Relaxed structures: Hg0.6875Zn0.3125Te/Hg0.375Cd0.625Se0.625Te0.375 on CdTe(110)

Each layer is strained to the substrate's lattice, and an alloy is one quasirandom cell.

Bulk Hg0.6875Zn0.3125Te, strained in its (110) plane (11 Hg, 16 Te and 5 Zn atoms), relaxed in r2SCAN+rVV10:
32
Lattice="9.232 0 0 0 13.056 0 0 0 8.8802" pbc="T T T"
Te 2.318 11.31 1.006
Te 6.932 4.924 1.106
Te 2.295 4.958 1.113
Hg 4.631 6.611 1.072
Hg 9.215 6.592 1.074
Te 6.914 11.212 1.113
Hg 4.649 12.914 1.098
Hg 9.202 12.94 1.097
Te 4.614 1.593 3.331
Te 9.117 8.286 3.333
Te 9.231 1.522 3.437
Hg 2.296 3.239 3.379
Hg 6.934 3.229 3.383
Te 4.722 8.219 3.436
Hg 2.318 9.76 3.375
Zn 6.911 9.772 3.378
Te 2.421 5.087 5.55
Te 6.818 5.055 5.565
Zn 4.641 6.62 5.568
Hg 9.225 6.577 5.583
Te 7.029 11.35 5.55
Hg 4.644 12.919 5.569
Zn 9.207 12.962 5.562
Te 2.199 11.446 5.652
Te 4.615 8.315 7.65
Te 9.222 1.549 7.66
Hg 6.936 3.23 7.728
Hg 2.291 3.251 7.726
Zn 2.319 9.78 7.72
Zn 6.919 9.776 7.726
Te 4.616 1.623 7.776
Te 0.006 8.387 7.766

A superlattice of the two layers (20 Cd, 34 Hg, 20 Se, 44 Te and 10 Zn atoms), relaxed in r2SCAN:
128
Lattice="9.232 0 0 0 13.056 0 0 0 34.875" pbc="T T T"
Te 6.913 4.921 1.037
Hg 9.217 6.578 1.017
Te 2.311 4.95 1.093
Hg 4.626 6.61 1.118
Te 2.312 11.399 1.07
Hg 4.643 13.01 1.076
Te 6.903 11.301 1.226
Hg 9.191 12.989 1.282
Te 4.608 1.67 3.318
Te 9.115 8.314 3.267
Hg 2.295 3.328 3.424
Hg 6.925 3.313 3.38
Te 4.721 8.258 3.449
Hg 2.315 9.804 3.4
Zn 6.911 9.82 3.427
Te 9.228 1.619 3.55
Hg 9.223 6.649 5.546
Hg 4.644 12.964 5.531
Te 6.817 5.117 5.578
Te 2.42 5.154 5.593
Zn 4.64 6.683 5.592
Te 7.033 11.394 5.595
Zn 9.206 13.014 5.636
Te 2.195 11.49 5.677
Te 9.219 1.609 7.712
Hg 6.926 3.29 7.744
Te 4.617 8.368 7.676
Te 4.616 1.668 7.755
Hg 2.296 3.302 7.762
Te 0.004 8.431 7.76
Zn 2.315 9.832 7.75
Zn 6.923 9.826 7.765
Hg 9.207 6.631 9.941
Te 2.319 11.358 9.91
Te 2.296 5.008 10.026
Te 6.926 4.963 10.021
Hg 4.633 6.654 9.968
Te 6.908 11.265 10.022
Hg 4.646 12.975 9.965
Hg 9.203 12.977 10.003
Te 4.605 1.634 12.218
Te 9.112 8.334 12.206
Te 9.228 1.58 12.321
Hg 2.299 3.295 12.304
Hg 6.918 3.277 12.321
Te 4.722 8.264 12.335
Hg 2.317 9.8 12.277
Zn 6.907 9.824 12.283
Zn 9.202 13.025 14.434
Te 2.413 5.149 14.466
Te 6.812 5.101 14.499
Hg 9.209 6.643 14.456
Zn 4.644 6.674 14.473
Te 7.028 11.397 14.452
Hg 4.635 12.967 14.46
Te 2.187 11.483 14.557
Te 9.2 1.643 16.503
Hg 2.29 3.32 16.646
Te 4.618 8.349 16.555
Zn 2.279 9.779 16.611
Te 4.622 1.693 16.667
Hg 6.915 3.347 16.73
Te 9.204 8.386 16.688
Zn 6.921 9.872 16.672
Se 6.906 11.312 18.685
Hg 9.178 12.891 18.694
Se 2.315 4.987 18.791
Hg 0.012 6.471 18.814
Hg 4.612 6.535 18.759
Te 2.341 11.321 18.75
Cd 4.727 12.889 18.779
Se 6.915 5.009 18.864
Cd 2.306 3.226 20.81
Te 9.187 1.612 20.908
Cd 6.82 9.789 20.919
Te 4.649 1.61 20.98
Cd 6.911 3.357 20.973
Se 4.662 8.176 20.972
Te 9.206 8.218 21.038
Cd 2.434 9.669 21.053
Cd 0.002 12.769 23.044
Te 2.362 4.943 23.078
Se 6.878 4.933 23.14
Cd 4.739 6.566 23.118
Se 2.344 11.369 23.123
Se 6.889 11.37 23.097
Hg 9.152 6.393 23.203
Cd 4.617 12.893 23.204
Cd 2.287 9.574 25.144
Se 4.653 1.594 25.236
Te 9.208 1.582 25.199
Hg 2.387 3.112 25.232
Hg 6.862 3.202 25.245
Se 4.643 8.192 25.231
Cd 6.938 9.674 25.209
Se 9.202 8.171 25.251
Se 2.336 4.924 27.301
Se 6.905 4.957 27.322
Hg 0.028 6.407 27.341
Hg 4.604 6.468 27.347
Se 6.891 11.347 27.321
Te 2.355 11.363 27.342
Cd 4.736 12.961 27.299
Hg 9.16 12.865 27.416
Cd 2.307 3.239 29.375
Te 4.654 1.637 29.526
Cd 6.914 3.379 29.483
Se 4.655 8.154 29.515
Te 9.202 8.198 29.527
Cd 6.804 9.784 29.492
Te 9.189 1.638 29.573
Cd 2.434 9.666 29.597
Te 2.361 4.945 31.643
Se 6.88 4.947 31.656
Hg 9.162 6.4 31.721
Cd 4.729 6.567 31.679
Se 2.346 11.364 31.674
Se 6.888 11.367 31.669
Cd 0.005 12.753 31.678
Cd 4.613 12.88 31.727
Hg 6.84 3.137 33.7
Se 9.217 8.225 33.748
Cd 2.305 9.623 33.72
Se 4.631 1.561 33.773
Te 9.211 1.553 33.833
Hg 2.387 3.09 33.787
Se 4.632 8.22 33.781
Cd 6.927 9.663 33.755
